Relaxed structures from a DFT study of these cases:
- (cyclopentadienyl)tris(dimethylamido)hafnium adsorbed on a full inhibitor layer of benzotriazole (bound by benzotriazole + NH2* → C6H4N3* + NH3; 3.4 per nm²) on amorphous Si3N4 with 4.3 NH2 and 4.3 NH per nm²
- the reaction [C6H4N3]* + HfCp(NMe2)3 → NMe2* + [C6H4N3]Hf(C5H5)(NMe2)2 (HfCp(NMe2)3 = (cyclopentadienyl)tris(dimethylamido)hafnium) at a full inhibitor layer of benzotriazole (bound by benzotriazole + NH2* → C6H4N3* + NH3; 3.4 per nm²) on amorphous Si3N4 with 4.3 NH2 and 4.3 NH per nm²
- the reaction N-H* + HfCp(NMe2)3 → N-Hf(C5H5)(NMe2)2* + HNMe2 (HfCp(NMe2)3 = (cyclopentadienyl)tris(dimethylamido)hafnium) at a full inhibitor layer of benzotriazole (bound by benzotriazole + NH2* → C6H4N3* + NH3; 3.4 per nm²) on amorphous Si3N4 with 4.3 NH2 and 4.3 NH per nm²
- (cyclopentadienyl)tris(dimethylamido)hafnium adsorbed on a full inhibitor layer of benzotriazole (bound by benzotriazole + NH2* → C6H4N3* + NH3; 3.4 per nm²), less one molecule per cell, on amorphous Si3N4 with 4.3 NH2 and 4.3 NH per nm²
- the reaction N-H* + HfCp(NMe2)3 → N-Hf(C5H5)(NMe2)2* + HNMe2 (HfCp(NMe2)3 = (cyclopentadienyl)tris(dimethylamido)hafnium) at a full inhibitor layer of benzotriazole (bound by benzotriazole + NH2* → C6H4N3* + NH3; 3.4 per nm²), less one molecule per cell, on amorphous Si3N4 with 4.3 NH2 and 4.3 NH per nm²
- the reaction [C6H4N3]* + HfCp(NMe2)3 → NMe2* + [C6H4N3]Hf(C5H5)(NMe2)2 (HfCp(NMe2)3 = (cyclopentadienyl)tris(dimethylamido)hafnium) at a full inhibitor layer of benzotriazole (bound by benzotriazole + NH2* → C6H4N3* + NH3; 3.4 per nm²), less one molecule per cell, on amorphous Si3N4 with 4.3 NH2 and 4.3 NH per nm²

They can include metastable forms and reference structures, such as a clean host or a free molecule. Learned potentials proposed many of the starting structures, and made any amorphous part.

A slab (C29H57HfN55Si31), relaxed in r2SCAN+rVV10 with the first 39 atoms held:
173
Lattice="10.7284 0 0 0.5929 10.8538 0 0 0 30" pbc="T T F"
H 2.188 4.547 6
H 5.754 2.33 6.18
H 10.494 4.261 6.169
H 3.997 7.335 6.398
H 6.981 8.052 6.418
H 3.483 2.948 6.589
H 6.258 10.457 6.727
H 5.228 4.859 6.786
Si 1.007 4.577 6.898
H 1.956 8.568 7.009
H 10.335 1.802 7.178
N 3.734 6.919 7.282
Si 5.192 1.868 7.478
N 3.711 2.662 7.536
N 8.811 6.255 7.483
H 2.967 10.382 7.474
N 5.474 0.144 7.553
H 8.732 0.884 7.606
H 11.187 8.916 7.608
N 0.959 6.191 7.706
Si 7.428 7.49 7.714
N 8.138 0.096 7.828
Si 4.791 5.75 7.882
Si 2.231 7.385 7.867
N 10.335 8.554 8.019
N 1.193 3.546 8.275
Si 10.277 6.88 8.401
N 3.258 10.443 8.433
Si 10.619 2.415 8.501
N 6.178 6.616 8.522
Si 6.697 0.455 8.707
N 6.376 2.136 8.839
Si 2.889 3.427 8.774
Si 9.291 9.658 8.783
Si 8.696 4.95 8.914
N 7.897 8.588 8.904
N 9.094 3.269 8.985
N 3.942 4.813 9.137
N 2.371 7.853 9.543
Si 2.261 0.797 9.616
N 0.538 1.146 9.578
Si 3.479 9.263 9.638
Si 7.5 3.022 9.845
N 9.809 5.953 9.785
N 7.273 4.737 9.89
N 3.088 2.259 9.989
N 4.976 8.641 10.028
Si 6.634 8.921 10.032
Si 6.418 6.192 10.21
N 7.1 10.53 10.341
N 9.643 10.521 10.323
Si 3.928 5.1 10.823
N 3.418 10.565 10.809
Si 10.526 0.26 10.913
Si 1.954 7.083 11.109
N 7.046 7.583 11.069
N 5.008 6.295 11.237
N 2.297 5.349 11.271
Si 10.036 5.745 11.449
N 7.797 2.438 11.455
Si 8.414 10.35 11.515
Si 3.686 2.446 11.604
N 4.647 3.8 11.596
Si 4.687 7.942 11.637
N 0.959 9.672 11.617
N 10.518 4.108 11.837
N 11.098 7.059 11.756
N 3.026 8.006 12.14
N 4.746 1.258 12.227
N 10.501 1.348 12.31
Si 9.415 2.756 12.317
Si 1.447 4.224 12.288
Si 4.383 10.701 12.256
Si 10.627 8.576 12.449
N 8.94 8.859 12.377
N 2.223 2.703 12.532
H 5.093 4.041 12.477
N 8.712 6.004 12.488
Si 7.947 7.49 12.472
Si 6.458 1.772 12.577
N 5.279 9.269 12.61
N 7.391 0.383 12.91
Si 2.128 9.359 12.861
Si 1.309 1.389 13.192
H 8.529 5.328 13.222
N 2.942 10.827 13.315
H 5.594 9.184 13.572
H 7.878 10.667 13.741
N 6.164 2.836 13.861
N 8.976 3.189 13.908
N 1.448 5.032 13.927
N 0.846 8.819 13.884
N 7.086 7.389 14.074
H 6.848 3.502 14.189
H 5.271 2.854 14.327
H 9.681 3.771 14.366
N 2.514 5.67 14.389
H 8.732 2.423 14.524
N 6.761 6.185 14.543
N 0.363 5.062 14.702
H 0.92 8.197 14.675
N 1.087 1.883 14.919
N 6.924 8.41 14.92
N 2.139 2.488 15.483
C 2.095 6.179 15.568
N 10.773 1.652 15.712
C 0.743 5.788 15.769
C 6.36 6.427 15.803
C 6.459 7.824 16.043
H 7.652 10.693 16.033
H 3.758 7.355 16.323
H 8.548 0.708 16.415
H 5.817 1.89 16.52
C 2.744 7.017 16.488
H 5.835 4.48 16.604
C 1.74 2.699 16.747
C 5.925 5.54 16.802
C 7.74 0.107 16.852
C 0.425 2.176 16.894
H 7.339 2.689 16.928
C 10.749 6.186 16.907
H 9.722 5.873 17.058
H 8.766 10.034 17.228
C 6.522 2.076 17.345
C 6.111 8.37 17.29
H 6.167 9.434 17.481
C 2.023 7.404 17.594
H 3.384 3.774 17.678
C 2.392 3.355 17.806
C 0.683 6.988 17.806
H 4.212 0.592 17.94
N 7.034 0.831 17.895
C 5.615 6.089 18.023
C 10.459 2.295 18.113
H 6.013 2.661 18.114
H 9.451 1.909 18.229
C 5.706 7.484 18.261
H 2.485 8.055 18.327
H 3.871 10.007 18.376
H 10.901 7.325 18.701
C 3.717 0.084 18.77
H 5.272 5.446 18.826
H 8.534 8.449 18.936
C 1.7 3.462 18.986
H 2.885 0.721 19.102
C 0.388 2.938 19.136
H 5.436 7.871 19.236
H 10.266 10.484 19.248
Hf 6.608 0.388 19.846
H 2.154 3.971 19.828
C 8.613 9.095 19.799
N 5.238 10.675 19.856
C 9.523 10.166 19.965
H 10.621 3.066 20.092
H 7.283 4.097 20.092
H 8.379 2.72 20.175
N 6.382 2.26 20.634
C 7.505 3.173 20.65
H 4.926 3.79 20.664
H 4.077 9.106 20.694
C 7.802 9.026 20.954
C 4.544 10.067 20.97
H 7.01 8.313 21.129
H 4.355 2.183 21.152
C 5.203 2.868 21.204
C 9.267 10.765 21.219
H 3.731 10.714 21.333
H 9.194 0.76 21.638
H 7.792 3.47 21.672
H 5.217 9.885 21.81
C 8.201 10.059 21.832
H 5.353 3.156 22.257
H 7.771 10.28 22.798

A slab (C29H57HfN55Si31), relaxed in r2SCAN+rVV10 with the first 39 atoms held:
173
Lattice="10.7284 0 0 0.5929 10.8538 0 0 0 30" pbc="T T F"
H 2.188 4.547 6
H 5.754 2.33 6.18
H 10.494 4.261 6.169
H 3.997 7.335 6.398
H 6.981 8.052 6.418
H 3.483 2.948 6.589
H 6.258 10.457 6.727
H 5.228 4.859 6.786
Si 1.007 4.577 6.898
H 1.956 8.568 7.009
H 10.335 1.802 7.178
N 3.734 6.919 7.282
Si 5.192 1.868 7.478
N 3.711 2.662 7.536
N 8.811 6.255 7.483
H 2.967 10.382 7.474
N 5.474 0.144 7.553
H 8.732 0.884 7.606
H 11.187 8.916 7.608
N 0.959 6.191 7.706
Si 7.428 7.49 7.714
N 8.138 0.096 7.828
Si 4.791 5.75 7.882
Si 2.231 7.385 7.867
N 10.335 8.554 8.019
N 1.193 3.546 8.275
Si 10.277 6.88 8.401
N 3.258 10.443 8.433
Si 10.619 2.415 8.501
N 6.178 6.616 8.522
Si 6.697 0.455 8.707
N 6.376 2.136 8.839
Si 2.889 3.427 8.774
Si 9.291 9.658 8.783
Si 8.696 4.95 8.914
N 7.897 8.588 8.904
N 9.094 3.269 8.985
N 3.942 4.813 9.137
N 2.371 7.853 9.543
Si 2.267 0.799 9.615
N 0.545 1.137 9.556
Si 3.482 9.263 9.637
Si 7.499 3.024 9.847
N 9.802 5.956 9.785
N 7.271 4.737 9.886
N 3.072 2.272 10.011
N 4.978 8.638 10.025
Si 6.635 8.927 10.031
Si 6.42 6.193 10.213
N 7.1 10.536 10.339
N 9.645 10.532 10.307
Si 3.929 5.096 10.824
N 3.431 10.568 10.807
Si 10.53 0.258 10.886
Si 1.958 7.08 11.105
N 7.031 7.593 11.081
N 5.011 6.289 11.24
N 2.301 5.346 11.276
Si 10.026 5.752 11.447
N 7.797 2.45 11.462
Si 8.423 10.364 11.507
Si 3.671 2.452 11.632
N 4.641 3.799 11.609
Si 4.699 7.94 11.636
N 0.97 9.676 11.605
N 11.1 7.058 11.741
N 10.516 4.121 11.843
N 3.034 7.997 12.141
N 4.741 1.267 12.251
N 10.5 1.355 12.255
Si 9.422 2.758 12.309
Si 1.44 4.241 12.308
N 8.96 8.87 12.334
Si 4.384 10.704 12.26
Si 10.638 8.578 12.429
H 5.09 4.051 12.485
N 8.679 6.002 12.467
Si 7.959 7.513 12.469
Si 6.461 1.776 12.586
N 2.218 2.718 12.597
N 5.275 9.271 12.613
N 7.393 0.385 12.908
Si 2.133 9.355 12.853
Si 1.282 1.377 13.173
H 8.635 5.428 13.301
N 2.936 10.833 13.308
H 5.628 9.198 13.562
H 7.866 10.648 13.725
N 6.195 2.839 13.882
N 9.032 3.156 13.926
N 1.429 5.063 13.933
N 0.86 8.792 13.865
N 7.231 7.535 14.135
H 6.894 3.495 14.201
H 5.3 2.915 14.339
H 9.681 3.794 14.381
H 8.777 2.398 14.545
N 2.56 5.346 14.562
N 0.301 5.352 14.582
H 0.928 8.158 14.647
N 7.044 6.394 14.8
N 0.801 1.703 14.876
N 7.17 8.654 14.871
N 10.621 0.932 15.47
N 1.359 2.653 15.624
C 0.726 5.875 15.746
C 2.149 5.864 15.739
H 3.578 0.914 16.128
C 6.849 6.787 16.071
C 6.929 8.208 16.117
H 4.396 10.007 16.157
H 2.793 10.697 16.407
H 5.856 1.812 16.527
C 3.859 10.85 16.624
C 10.568 1.422 16.722
C 0.748 2.511 16.814
H 9.64 6.39 16.832
C 10.724 6.372 16.839
H 3.524 3.09 16.921
C 2.877 6.311 16.854
H 3.96 6.282 16.872
H 6.568 4.947 17.205
C 6.633 6.028 17.235
C 6.791 8.907 17.327
C 5.59 2.397 17.397
H 6.819 9.99 17.367
C 4.362 3.072 17.605
H 9.131 0.173 17.768
C 9.799 1.025 17.83
C 0.726 6.811 17.917
C 2.144 6.762 17.929
N 3.512 0.047 18.049
C 0.875 3.262 17.995
H 1.543 4.111 18.052
H 4.063 8.795 18.217
C 6.508 6.732 18.409
C 6.407 2.618 18.526
C 6.583 8.15 18.454
H 2.519 9.597 18.557
H 7.417 2.263 18.659
C 3.61 9.685 18.671
H 2.663 7.097 18.819
H 10.939 7.193 18.791
C 4.426 3.718 18.863
C 9.946 1.765 18.979
C 10.821 2.88 19.054
H 3.642 4.31 19.311
H 6.339 6.191 19.332
H 7.502 0.261 19.402
Hf 4.419 1.267 19.395
C 5.686 3.427 19.439
H 6.439 8.657 19.399
H 3.836 9.658 19.745
H 9.385 1.494 19.865
H 10.879 3.432 19.985
H 1.402 0.391 20.152
H 6.046 3.766 20.4
C 7.749 10.78 20.378
N 5.729 0.106 20.524
H 8.04 9.722 20.476
N 3.019 1.53 20.855
C 1.746 0.882 21.061
H 7.72 0.475 21.153
H 0.971 1.602 21.361
H 6.105 9.205 21.697
C 5.887 10.286 21.735
H 1.804 0.128 21.866
H 4.364 2.782 21.888
H 4.816 10.408 21.895
C 3.375 2.331 22.007
H 2.652 3.144 22.175
H 6.408 10.676 22.625
H 3.406 1.727 22.928

A slab (C29H57HfN55Si31), relaxed in r2SCAN+rVV10 with the first 39 atoms held:
173
Lattice="10.7284 0 0 0.5929 10.8538 0 0 0 30" pbc="T T F"
H 2.188 4.547 6
H 5.754 2.33 6.18
H 10.494 4.261 6.169
H 3.997 7.335 6.398
H 6.981 8.052 6.417
H 3.483 2.948 6.589
H 6.258 10.457 6.727
H 5.228 4.859 6.786
Si 1.007 4.577 6.898
H 1.956 8.568 7.009
H 10.335 1.802 7.178
N 3.734 6.919 7.282
Si 5.192 1.868 7.478
N 3.711 2.662 7.536
N 8.811 6.255 7.483
H 2.967 10.382 7.474
N 5.474 0.144 7.553
H 8.732 0.884 7.606
H 11.187 8.916 7.608
N 0.959 6.191 7.706
Si 7.428 7.49 7.714
N 8.138 0.096 7.828
Si 4.791 5.75 7.882
Si 2.231 7.385 7.867
N 10.335 8.554 8.019
N 1.193 3.546 8.275
Si 10.277 6.88 8.401
N 3.258 10.443 8.433
Si 10.619 2.415 8.501
N 6.178 6.616 8.522
Si 6.697 0.455 8.707
N 6.376 2.136 8.839
Si 2.889 3.427 8.774
Si 9.291 9.658 8.783
Si 8.696 4.95 8.914
N 7.897 8.588 8.904
N 9.094 3.269 8.985
N 3.942 4.813 9.137
N 2.371 7.853 9.543
N 0.552 1.138 9.54
Si 2.276 0.806 9.615
Si 3.486 9.261 9.637
N 9.801 5.962 9.772
Si 7.488 3.028 9.855
N 7.266 4.741 9.876
N 3.07 2.29 10.038
N 4.984 8.632 10.019
Si 6.637 8.918 10.033
Si 6.423 6.195 10.212
N 7.085 10.531 10.343
N 9.632 10.539 10.296
Si 3.941 5.087 10.831
N 3.457 10.576 10.796
Si 10.52 0.27 10.862
Si 1.979 7.084 11.106
N 7.03 7.587 11.102
N 5.015 6.286 11.238
N 2.33 5.358 11.316
Si 10.059 5.757 11.419
N 7.777 2.508 11.485
Si 8.406 10.333 11.49
Si 4.704 7.942 11.629
N 0.979 9.69 11.555
Si 3.668 2.447 11.674
N 4.638 3.805 11.683
N 0.391 7.065 11.72
N 10.568 4.125 11.763
N 3.045 8.029 12.11
N 10.485 1.381 12.215
Si 9.429 2.808 12.234
Si 4.404 10.706 12.247
N 4.76 1.271 12.275
Si 1.448 4.257 12.322
N 8.977 8.848 12.299
Si 10.651 8.588 12.386
N 8.73 5.989 12.456
Si 7.984 7.487 12.476
N 2.202 2.724 12.65
H 4.952 4.111 12.6
N 5.287 9.268 12.616
Si 6.501 1.794 12.702
Si 2.136 9.374 12.812
N 7.337 0.309 12.883
Si 1.244 1.373 13.171
H 8.645 5.282 13.19
N 2.935 10.848 13.281
H 5.407 9.053 13.602
H 7.963 0.203 13.672
N 9.049 3.337 13.785
N 0.849 8.84 13.816
N 1.362 5.074 13.973
H 6.637 3.558 14.137
N 6.402 2.572 14.219
N 7.356 7.461 14.202
H 8.335 2.833 14.296
N 2.061 6.143 14.314
H 9.831 3.646 14.361
H 5.194 0.651 14.57
H 4.094 3.108 14.595
H 0.872 8.225 14.61
N 6.133 7.426 14.733
N 0.606 1.403 14.88
N 0.605 4.544 14.936
H 4.066 4.825 15.044
H 7.289 9.756 14.989
N 10.337 0.533 15.08
N 8.37 7.469 15.072
C 3.813 3.806 15.379
H 4.545 9.643 15.402
H 2.737 3.725 15.516
N 5.303 0.424 15.555
H 7.908 4.786 15.556
C 1.73 6.347 15.605
H 7.42 0.323 15.707
C 7.134 10.512 15.756
H 3.244 0.336 15.911
N 1.3 1.754 15.966
H 9.314 2.543 16.033
C 0.828 5.328 16.007
C 4.707 10.545 16.002
C 6.365 7.433 16.066
H 2.706 8.21 16.155
C 7.767 7.456 16.274
C 10.399 0.274 16.396
C 7.866 4.188 16.452
C 2.101 7.375 16.489
Hf 6.133 2.346 16.556
N 4.482 3.47 16.622
C 8.608 3.007 16.696
H 9.507 9.586 16.715
H 7.103 10.065 16.747
C 0.699 1.072 16.963
H 4.411 7.499 17.011
H 4.851 10.256 17.039
C 5.48 7.523 17.154
C 10.246 10.229 17.172
C 0.364 5.245 17.331
C 7.107 4.464 17.609
H 10.426 4.453 17.647
H 3.975 5.293 17.561
C 8.316 7.541 17.565
C 3.928 4.208 17.731
H 6.412 5.275 17.729
H 9.387 7.517 17.713
C 1.635 7.287 17.78
H 2.869 3.955 17.877
H 3.535 1.643 17.986
C 8.296 2.554 17.991
N 5.556 1.186 18.245
C 0.801 6.22 18.199
C 0.926 1.06 18.353
C 6.031 7.658 18.405
H 8.728 1.692 18.47
H 1.898 8.06 18.493
C 10.531 10.18 18.515
C 7.362 3.456 18.554
C 7.434 7.663 18.61
C 4.195 1.192 18.723
H 4.46 3.984 18.657
H 7.353 0.23 18.805
H 1.648 1.718 18.813
H 3.817 0.175 18.937
C 0.181 0.179 19.101
C 6.372 0.481 19.203
H 0.477 6.189 19.233
H 9.991 9.487 19.15
H 5.377 7.747 19.264
H 6.898 3.361 19.524
H 6.491 10.383 19.494
H 7.811 7.752 19.622
H 4.091 1.756 19.671
H 6.524 1.049 20.142
H 0.333 0.135 20.173

A slab (C27H50HfN54Si31), relaxed in r2SCAN+rVV10 with the first 39 atoms held:
163
Lattice="10.7284 0 0 0.5929 10.8538 0 0 0 30" pbc="T T F"
H 2.188 4.547 6
H 5.754 2.33 6.18
H 10.494 4.261 6.169
H 3.997 7.335 6.398
H 6.981 8.052 6.417
H 3.483 2.948 6.589
H 6.258 10.457 6.727
H 5.228 4.859 6.786
Si 1.007 4.577 6.898
H 1.956 8.568 7.009
H 10.335 1.802 7.178
N 3.734 6.919 7.282
Si 5.192 1.868 7.478
N 3.711 2.662 7.536
N 8.811 6.255 7.483
H 2.967 10.382 7.474
N 5.474 0.144 7.553
H 8.732 0.884 7.606
H 11.187 8.916 7.608
N 0.959 6.191 7.706
Si 7.428 7.49 7.714
N 8.138 0.096 7.828
Si 4.791 5.75 7.882
Si 2.231 7.385 7.867
N 10.335 8.554 8.019
N 1.193 3.546 8.275
Si 10.277 6.88 8.401
N 3.258 10.443 8.433
Si 10.619 2.415 8.501
N 6.178 6.616 8.522
Si 6.697 0.455 8.707
N 6.376 2.136 8.839
Si 2.889 3.427 8.774
Si 9.291 9.658 8.783
Si 8.696 4.95 8.914
N 7.897 8.588 8.904
N 9.094 3.269 8.985
N 3.942 4.813 9.137
N 2.371 7.853 9.543
N 0.555 1.135 9.529
Si 2.279 0.806 9.612
Si 3.489 9.262 9.634
Si 7.495 3.025 9.845
N 9.795 5.965 9.782
N 7.27 4.739 9.884
N 3.059 2.293 10.04
N 4.988 8.631 10.016
Si 6.642 8.92 10.038
Si 6.422 6.194 10.214
N 7.095 10.534 10.34
N 9.638 10.541 10.293
Si 10.534 0.259 10.848
Si 3.935 5.091 10.835
N 3.464 10.577 10.79
Si 1.968 7.086 11.11
N 7.042 7.582 11.098
N 5.013 6.289 11.238
N 2.318 5.357 11.325
Si 10.04 5.765 11.436
N 7.793 2.469 11.459
N 0.994 9.675 11.527
Si 8.418 10.35 11.494
Si 4.698 7.944 11.626
Si 3.662 2.454 11.674
N 4.631 3.807 11.671
N 11.107 7.071 11.732
N 10.54 4.13 11.793
N 3.041 8.021 12.117
N 10.51 1.364 12.202
Si 9.439 2.768 12.235
Si 4.417 10.705 12.239
N 4.76 1.275 12.252
Si 1.437 4.254 12.336
N 8.974 8.867 12.299
Si 10.648 8.607 12.381
N 8.715 6.011 12.493
Si 7.97 7.518 12.49
Si 6.476 1.779 12.634
H 5.018 4.06 12.577
N 5.296 9.266 12.602
N 2.203 2.725 12.665
Si 2.143 9.378 12.802
N 7.358 0.34 12.882
Si 1.261 1.35 13.171
H 8.665 5.366 13.276
N 2.96 10.836 13.269
H 5.379 9.062 13.596
N 9.103 3.213 13.846
N 0.831 8.911 13.81
H 8.226 10.828 13.781
H 7.088 3.483 13.915
N 6.362 2.766 14.01
N 1.341 5.048 14.001
N 7.337 7.576 14.217
H 9.925 3.572 14.337
N 1.876 6.217 14.31
H 8.721 2.459 14.402
H 0.817 8.345 14.638
N 6.112 7.557 14.742
H 3.479 4.522 14.798
N 0.643 1.293 14.876
H 4.606 0.882 15.017
N 0.733 4.406 15.004
N 10.213 0.669 15.126
H 5.166 4.897 15.069
N 8.345 7.58 15.093
H 5.842 10.123 15.386
C 4.23 4.641 15.581
C 1.591 6.373 15.618
C 4.821 0.176 15.835
H 8.134 4.989 15.825
N 1.508 1.353 15.887
Hf 6.159 2.601 16.12
C 0.876 5.231 16.06
C 6.331 7.57 16.076
H 3.969 5.507 16.2
H 2.44 8.306 16.166
H 9.418 2.688 16.337
C 7.733 7.572 16.293
H 4.434 10.78 16.267
C 10.334 0.288 16.408
N 4.363 3.439 16.372
C 1.916 7.418 16.503
C 7.893 4.293 16.615
N 5.712 0.773 16.815
H 9.079 10.091 16.844
C 0.867 0.73 16.893
C 8.569 3.074 16.874
H 4.365 7.619 17.006
H 2.422 3.273 17.173
C 5.435 7.598 17.159
C 10.036 10.427 17.225
C 0.495 5.088 17.406
C 3.466 3.357 17.49
C 6.88 4.441 17.592
C 8.275 7.538 17.589
H 6.165 5.243 17.652
H 9.346 7.5 17.74
H 10.69 4.213 17.752
C 1.544 7.258 17.817
H 6.99 9.917 17.848
C 7.969 2.473 17.996
C 6.429 10.842 18.012
H 3.707 2.473 18.087
H 3.548 4.245 18.144
C 1.254 0.483 18.224
C 0.851 6.103 18.261
H 8.263 1.53 18.424
C 6.921 3.31 18.437
C 5.981 7.583 18.42
H 5.438 10.547 18.392
H 1.78 8.037 18.531
C 10.435 10.189 18.517
H 2.209 0.824 18.603
C 7.382 7.541 18.633
H 6.342 0.553 18.795
C 0.957 10.646 19.012
H 6.237 3.108 19.249
H 9.779 9.639 19.183
H 0.591 6.026 19.311
H 5.323 7.596 19.281
H 7.751 7.505 19.652
H 1.214 10.435 20.043

A slab (C18H34N52Si31), relaxed in r2SCAN+rVV10 with the first 39 atoms held:
135
Lattice="10.7284 0 0 0.5929 10.8538 0 0 0 27.5" pbc="T T F"
H 2.188 4.547 6
H 5.754 2.33 6.18
H 10.494 4.261 6.169
H 3.997 7.335 6.398
H 6.981 8.052 6.417
H 3.483 2.948 6.589
H 6.258 10.457 6.727
H 5.228 4.859 6.786
Si 1.007 4.577 6.898
H 1.956 8.568 7.009
H 10.335 1.802 7.178
N 3.734 6.919 7.282
Si 5.192 1.868 7.478
N 3.711 2.662 7.536
N 8.811 6.255 7.483
H 2.967 10.382 7.474
N 5.474 0.144 7.553
H 8.732 0.884 7.605
H 11.187 8.916 7.608
N 0.959 6.191 7.706
Si 7.428 7.49 7.714
N 8.138 0.096 7.828
Si 4.791 5.75 7.882
Si 2.231 7.385 7.867
N 10.335 8.554 8.019
N 1.193 3.546 8.275
Si 10.277 6.88 8.401
N 3.258 10.443 8.433
Si 10.619 2.415 8.501
N 6.178 6.616 8.522
Si 6.697 0.455 8.707
N 6.376 2.136 8.839
Si 2.889 3.427 8.774
Si 9.291 9.658 8.783
Si 8.696 4.95 8.914
N 7.897 8.588 8.904
N 9.094 3.269 8.985
N 3.942 4.813 9.137
N 2.371 7.853 9.543
Si 2.263 0.797 9.615
N 0.541 1.141 9.566
Si 3.482 9.262 9.636
Si 7.499 3.023 9.846
N 9.805 5.956 9.785
N 7.272 4.737 9.889
N 3.079 2.265 9.999
N 4.977 8.636 10.023
Si 6.635 8.923 10.033
Si 6.42 6.193 10.213
N 7.099 10.533 10.34
N 9.643 10.525 10.316
Si 3.928 5.098 10.824
N 3.426 10.566 10.807
Si 10.526 0.259 10.899
Si 1.955 7.081 11.106
N 7.041 7.588 11.079
N 5.01 6.292 11.241
N 2.297 5.346 11.267
Si 10.032 5.749 11.447
N 7.796 2.445 11.458
Si 8.417 10.357 11.511
Si 3.678 2.447 11.617
N 4.641 3.799 11.602
Si 4.691 7.942 11.635
N 0.965 9.674 11.608
N 10.517 4.114 11.835
N 11.099 7.059 11.751
N 3.029 8.002 12.139
N 4.745 1.263 12.238
N 10.496 1.351 12.28
Si 9.418 2.759 12.31
Si 1.443 4.227 12.291
Si 4.384 10.703 12.256
Si 10.634 8.579 12.439
N 8.95 8.867 12.36
H 5.085 4.038 12.485
N 8.698 6.003 12.479
Si 7.956 7.502 12.475
Si 6.46 1.777 12.58
N 2.219 2.706 12.563
N 5.276 9.27 12.606
N 7.389 0.385 12.907
Si 2.132 9.359 12.855
Si 1.292 1.381 13.182
H 8.578 5.372 13.264
N 2.94 10.83 13.31
H 5.626 9.195 13.557
H 7.876 10.666 13.737
N 6.184 2.852 13.862
N 9.007 3.186 13.912
N 1.458 5.042 13.919
N 0.852 8.814 13.874
N 7.182 7.456 14.131
H 6.889 3.496 14.19
H 5.314 2.856 14.371
H 9.691 3.796 14.362
N 2.581 5.552 14.402
H 8.776 2.418 14.53
N 0.369 5.191 14.673
N 7.03 6.281 14.741
H 0.921 8.194 14.667
N 0.916 1.786 14.897
N 6.96 8.537 14.887
N 10.613 1.278 15.57
N 1.778 2.528 15.595
C 2.206 6.097 15.577
C 0.813 5.865 15.75
C 6.682 6.609 15.997
C 6.629 8.027 16.089
H 3.993 7.033 16.385
C 2.938 6.836 16.521
C 10.797 1.746 16.818
C 1.254 2.533 16.833
C 10.852 6.349 16.874
H 6.454 4.713 17.032
H 9.791 6.167 17.003
C 6.413 5.792 17.109
C 6.284 8.664 17.294
H 6.23 9.743 17.364
C 2.246 7.309 17.611
C 0.859 7.067 17.787
H 9.118 0.982 17.969
C 10.019 1.583 17.979
C 1.682 3.186 18.002
H 2.569 3.808 18.001
C 6.092 6.433 18.281
C 6.024 7.848 18.37
H 2.77 7.897 18.356
H 11.098 7.471 18.665
C 10.457 2.224 19.113
C 0.907 3.018 19.123
H 5.877 5.848 19.167
H 5.757 8.293 19.321
H 9.889 2.132 20.031
H 1.19 3.509 20.046
